Relaxed surfaces of SrScHf2YN5 (R3m)

Miller indices refer to the conventional cell with roughly a = 3.3 Å, c = 41.6 Å. A slab's termination, or an adsorbate's site, needn't be the most stable one. Unless it was free, the lattice is the bulk crystal's, which may come from another functional.

A (1 0 -1 10) slab (8 Hf, 20 N, 4 Sc, 4 Sr and 4 Y atoms), relaxed in RPBE with the first 20 atoms held:
40
Lattice="3.328 0 0 0 17.0845 0 0 0 23.0126" pbc="T T F"
Sr 1.664 5.656 6.46
N 0 7.839 6.528
Y 1.664 12.672 6.611
N 0 14.417 6.628
Hf 1.664 9.237 6.736
N 0 10.891 6.69
N 0 0.628 6.787
Sc 1.664 16.026 6.803
N 0 3.648 6.877
Hf 1.664 2.163 6.964
N 1.664 9.407 8.833
Hf 0 10.896 8.982
N 1.664 12.507 9.049
Y 0 14.311 8.983
N 1.664 16.044 8.967
Sc 0 0.536 9.057
N 1.664 2.21 9.08
Hf 0 3.821 9.146
Sr 0 7.361 9.063
N 1.664 5.309 9.296
N 0 11.021 11.283
N 0 0.586 11.423
Sc 1.664 2.135 11.441
Hf 1.664 12.47 11.39
Y 1.664 15.974 11.356
N 0 3.816 11.451
Hf 1.664 5.424 11.489
Sr 1.664 9.031 11.479
N 0 14.13 11.472
N 0 6.945 11.659
Sc 0 3.755 13.647
Hf 0 14.191 13.566
N 1.664 2.212 13.725
N 1.664 5.395 13.729
N 1.664 12.694 13.657
Y 0 0.501 13.784
Hf 0 7.064 13.75
N 1.664 15.738 13.781
N 1.664 8.461 13.99
Sr 0 10.676 14.104

A (1 0 -1 10) slab (8 Hf, 20 N, 4 Sc, 4 Sr and 4 Y atoms), relaxed in RPBE with the first 20 atoms held:
40
Lattice="3.328 0 0 0 17.0845 0 0 0 23.0126" pbc="T T F"
N 1.664 8.468 6.528
Sr 0 10.681 6.466
Hf 0 7.073 6.741
N 1.664 15.733 6.737
Y 0 0.494 6.764
N 1.664 2.208 6.799
N 1.664 5.4 6.761
Sc 0 3.75 6.856
N 1.664 12.698 6.871
Hf 0 14.189 6.953
N 0 6.93 8.833
N 0 3.831 9.05
Hf 1.664 5.442 8.983
Sc 1.664 2.156 9.073
Sr 1.664 8.981 9.067
Hf 1.664 12.516 9.147
N 0 14.128 9.081
Y 1.664 15.932 9.146
N 0 0.58 9.162
N 0 11.027 9.296
N 1.664 5.323 11.293
Sc 0 0.509 11.398
N 1.664 2.217 11.434
Hf 0 3.889 11.383
Sr 0 7.315 11.482
Hf 0 10.928 11.534
N 1.664 12.499 11.521
Y 0 14.291 11.521
N 1.664 16.041 11.547
N 1.664 9.395 11.693
Hf 1.664 2.157 13.525
N 0 3.649 13.637
N 0 0.628 13.698
Sc 1.664 16.026 13.699
Hf 1.664 9.238 13.779
N 0 10.895 13.834
Y 1.664 12.675 13.927
N 0 14.422 13.884
N 0 7.835 14.004
Sr 1.664 5.657 14.114

A (1 0 -1 10) slab with O added as an adsorbate (16 Hf, 40 N, 1 O, 8 Sc, 8 Sr and 8 Y atoms), relaxed in RPBE with the first 40 atoms held:
81
Lattice="6.6561 0 0 0 17.0845 0 0 0 23.0126" pbc="T T F"
Sr 1.664 5.656 6.46
Sr 4.992 5.656 6.46
N 0 7.839 6.528
N 3.328 7.839 6.528
Y 1.664 12.672 6.611
Y 4.992 12.672 6.611
N 0 14.417 6.628
N 3.328 14.417 6.628
Hf 1.664 9.237 6.736
Hf 4.992 9.237 6.736
N 0 10.891 6.69
N 3.328 10.891 6.69
N 0 0.628 6.787
N 3.328 0.628 6.787
Sc 1.664 16.026 6.803
Sc 4.992 16.026 6.803
N 0 3.648 6.877
N 3.328 3.648 6.877
Hf 1.664 2.163 6.964
Hf 4.992 2.163 6.964
N 1.664 9.407 8.833
N 4.992 9.407 8.833
Hf 0 10.896 8.982
Hf 3.328 10.896 8.982
N 1.664 12.507 9.049
N 4.992 12.507 9.049
Y 0 14.311 8.983
Y 3.328 14.311 8.983
N 1.664 16.044 8.967
N 4.992 16.044 8.967
Sc 0 0.536 9.057
Sc 3.328 0.536 9.057
N 1.664 2.21 9.08
N 4.992 2.21 9.08
Hf 0 3.821 9.146
Hf 3.328 3.821 9.146
Sr 0 7.361 9.063
Sr 3.328 7.361 9.063
N 1.664 5.309 9.296
N 4.992 5.309 9.296
N 0 11.044 11.173
N 3.328 10.997 11.218
N 0 0.571 11.439
N 3.328 0.568 11.426
Sc 1.666 2.115 11.441
Sc 4.991 2.115 11.441
N 0 3.82 11.449
N 3.328 3.814 11.447
Hf 1.615 12.5 11.43
Hf 5.041 12.5 11.43
N 0 14.088 11.391
Y 1.641 15.935 11.388
Y 5.016 15.935 11.388
Hf 1.663 5.427 11.499
Hf 4.993 5.427 11.499
N 3.328 14.138 11.466
Sr 1.634 9.073 11.555
Sr 5.022 9.073 11.555
N 0 6.957 11.681
N 3.328 6.95 11.668
N 1.75 12.633 13.547
N 4.905 12.632 13.547
Sc 3.328 3.732 13.643
Sc 0 3.756 13.644
Hf 3.328 14.155 13.573
N 1.665 2.197 13.719
N 4.991 2.197 13.719
N 1.663 5.363 13.721
N 4.993 5.364 13.721
Y 0 0.509 13.806
Y 3.328 0.466 13.798
Hf 3.328 7.044 13.774
Hf 0 7.088 13.787
N 1.678 15.738 13.797
N 4.977 15.738 13.796
N 1.685 8.413 14.024
N 4.971 8.413 14.024
Hf 0 14.18 13.985
Sr 3.327 10.639 14.077
Sr 6.655 11.148 14.792
O 0 13.325 15.696

A (1 0 -1 10) slab with O added as an adsorbate (16 Hf, 40 N, 1 O, 8 Sc, 8 Sr and 8 Y atoms), relaxed in RPBE with the first 40 atoms held:
81
Lattice="6.6561 0 0 0 17.0845 0 0 0 23.0126" pbc="T T F"
N 1.664 8.468 6.528
N 4.992 8.468 6.528
Sr 0 10.681 6.466
Sr 3.328 10.681 6.466
Hf 0 7.073 6.741
Hf 3.328 7.073 6.741
N 1.664 15.733 6.737
N 4.992 15.733 6.737
Y 0 0.494 6.764
Y 3.328 0.494 6.764
N 1.664 2.208 6.799
N 4.992 2.208 6.799
N 1.664 5.4 6.761
N 4.992 5.4 6.761
Sc 0 3.75 6.856
Sc 3.328 3.75 6.856
N 1.664 12.698 6.871
N 4.992 12.698 6.871
Hf 0 14.189 6.953
Hf 3.328 14.189 6.953
N 0 6.93 8.833
N 3.328 6.93 8.833
N 0 3.831 9.05
N 3.328 3.831 9.05
Hf 1.664 5.442 8.983
Hf 4.992 5.442 8.983
Sc 1.664 2.156 9.073
Sc 4.992 2.156 9.073
Sr 1.664 8.981 9.067
Sr 4.992 8.981 9.067
Hf 1.664 12.516 9.147
Hf 4.992 12.516 9.147
N 0 14.128 9.081
N 3.328 14.128 9.081
Y 1.664 15.932 9.146
Y 4.992 15.932 9.146
N 0 0.58 9.162
N 3.328 0.58 9.162
N 0 11.027 9.296
N 3.328 11.027 9.296
N 1.663 5.307 11.182
N 4.991 5.346 11.215
Sc 0.039 0.557 11.431
Sc 3.289 0.557 11.432
N 4.992 2.221 11.425
N 1.664 2.264 11.35
Hf 0.045 3.858 11.42
Hf 3.281 3.857 11.419
Hf 0.001 10.926 11.549
Hf 3.328 10.926 11.549
N 1.664 12.496 11.522
N 4.992 12.503 11.52
Y 0 14.311 11.524
Y 3.328 14.31 11.524
N 4.993 16.05 11.547
Sr 0.024 7.272 11.557
Sr 3.303 7.272 11.557
N 1.665 16.069 11.559
N 1.664 9.381 11.717
N 4.992 9.388 11.706
Hf 4.991 2.196 13.531
N 3.412 3.722 13.524
N 6.569 3.723 13.525
N 3.345 0.643 13.71
N 6.638 0.643 13.709
Sc 1.668 16.039 13.714
Sc 4.996 16.073 13.698
Hf 1.663 9.211 13.814
Hf 4.992 9.254 13.803
N 3.331 10.922 13.827
N 6.655 10.921 13.827
Y 1.664 12.682 13.932
Y 4.992 12.702 13.933
N 0.006 14.432 13.876
N 3.321 14.432 13.876
Hf 1.663 2.216 13.965
N 3.345 7.872 14.044
N 6.639 7.871 14.043
Sr 4.989 5.686 14.115
Sr 1.66 5.275 14.739
O 1.664 3.07 15.67

A (1 0 -1 10) slab (16 Hf, 40 N, 8 Sc, 8 Sr and 8 Y atoms), relaxed in RPBE with the first 40 atoms held:
80
Lattice="6.6561 0 0 0 17.0845 0 0 0 23.0126" pbc="T T F"
Sr 1.664 5.656 6.46
Sr 4.992 5.656 6.46
N 0 7.839 6.528
N 3.328 7.839 6.528
Y 1.664 12.672 6.611
Y 4.992 12.672 6.611
N 0 14.417 6.628
N 3.328 14.417 6.628
Hf 1.664 9.237 6.736
Hf 4.992 9.237 6.736
N 0 10.891 6.69
N 3.328 10.891 6.69
N 0 0.628 6.787
N 3.328 0.628 6.787
Sc 1.664 16.026 6.803
Sc 4.992 16.026 6.803
N 0 3.648 6.877
N 3.328 3.648 6.877
Hf 1.664 2.163 6.964
Hf 4.992 2.163 6.964
N 1.664 9.407 8.833
N 4.992 9.407 8.833
Hf 0 10.896 8.982
Hf 3.328 10.896 8.982
N 1.664 12.507 9.049
N 4.992 12.507 9.049
Y 0 14.311 8.983
Y 3.328 14.311 8.983
N 1.664 16.044 8.967
N 4.992 16.044 8.967
Sc 0 0.536 9.057
Sc 3.328 0.536 9.057
N 1.664 2.21 9.08
N 4.992 2.21 9.08
Hf 0 3.821 9.146
Hf 3.328 3.821 9.146
Sr 0 7.361 9.063
Sr 3.328 7.361 9.063
N 1.664 5.309 9.296
N 4.992 5.309 9.296
N 0 11.019 11.282
N 3.328 11.02 11.279
N 0 0.586 11.42
N 3.328 0.586 11.42
Sc 1.664 2.133 11.438
Sc 4.992 2.133 11.438
N 0 3.818 11.449
N 3.328 3.818 11.449
Hf 1.665 12.47 11.388
Hf 4.991 12.47 11.388
Y 1.664 15.973 11.353
Y 4.992 15.973 11.353
Hf 1.664 5.423 11.488
Hf 4.992 5.423 11.488
Sr 1.664 9.032 11.479
Sr 4.992 9.032 11.479
N 0 14.129 11.47
N 3.328 14.127 11.47
N 0 6.946 11.66
N 3.328 6.945 11.66
Sc 0 3.756 13.645
Sc 3.328 3.755 13.644
Hf 0 14.19 13.564
Hf 3.328 14.186 13.564
N 1.665 2.208 13.722
N 4.992 2.208 13.722
N 1.664 5.39 13.728
N 4.993 5.391 13.728
N 1.664 12.693 13.652
N 4.991 12.693 13.652
Y 0 0.501 13.783
Y 3.328 0.499 13.783
Hf 0 7.065 13.751
Hf 3.328 7.064 13.751
N 1.663 15.738 13.776
N 4.993 15.738 13.775
N 1.665 8.46 13.99
N 4.991 8.46 13.99
Sr 3.327 10.67 14.12
Sr 6.655 10.677 14.105
